Relaxed crystal structures

Cs3PdBr (Cmcm), relaxed in optB86b-vdW:
{"group": "Cmcm", "cell": {"a": 4.911, "b": 15.704, "c": 12.081}, "sites": [["Pd", "4a", 0, 0, 0], ["Br", "4c", 0, 0.2509, 0.25], ["Cs", "4c", 0, 0.9176, 0.25], ["Cs", "8f", 0, 0.6442, 0.0556]]}

Ca2PdBr2 (P-3m1), relaxed in optB86b-vdW:
{"group": "P-3m1", "cell": {"a": 4.121, "c": 9.846}, "sites": [["Pd", "1a", 0, 0, 0], ["Ca", "2d", "1/3", "2/3", 0.1773], ["Br", "2d", "2/3", "1/3", 0.3408]]}

Li4PdBr2 (R-3m), relaxed in optB86b-vdW:
{"group": "R-3m", "cell": {"a": 4.226, "c": 29.546}, "sites": [["Pd", "3a", 0, 0, 0], ["Li", "6c", 0, 0, 0.0949], ["Li", "6c", 0, 0, 0.3037], ["Br", "6c", 0, 0, 0.2194]]}

Li2Pd (Fm-3m), relaxed in optB86b-vdW:
{"group": "Fm-3m", "cell": {"a": 5.957}, "sites": [["Pd", "4a", 0, 0, 0], ["Li", "8c", 0.25, 0.25, 0.25]]}

PdIn4Br4 (P-43m), relaxed in optB86b-vdW:
{"group": "P-43m", "cell": {"a": 6.551}, "sites": [["Pd", "1a", 0, 0, 0], ["In", "4e", 0.2387, 0.2387, 0.2387], ["Br", "4e", 0.7087, 0.7087, 0.7087]]}

Ba2PdBr2 (P-3m1), relaxed in optB86b-vdW:
{"group": "P-3m1", "cell": {"a": 5.027, "c": 8.242}, "sites": [["Pd", "1a", 0, 0, 0], ["Ba", "2d", "1/3", "2/3", 0.2064], ["Br", "2d", "2/3", "1/3", 0.3654]]}

Cs2PdBr6 (P-3m1), relaxed in optB86b-vdW:
{"group": "P-3m1", "cell": {"a": 7.384, "c": 6.295}, "sites": [["Pd", "1a", 0, 0, 0], ["Cs", "2d", "1/3", "2/3", 0.7472], ["Br", "6i", 0.1615, 0.8385, 0.2251]]}

Cs2PdBr6 (I4/mmm), relaxed in optB86b-vdW:
{"group": "I4/mmm", "cell": {"a": 8.372, "c": 8.338}, "sites": [["Pd", "2a", 0, 0, 0], ["Cs", "4d", 0, 0.5, 0.25], ["Br", "8h", 0.2085, 0.2085, 0], ["Br", "4e", 0, 0, 0.3449]]}
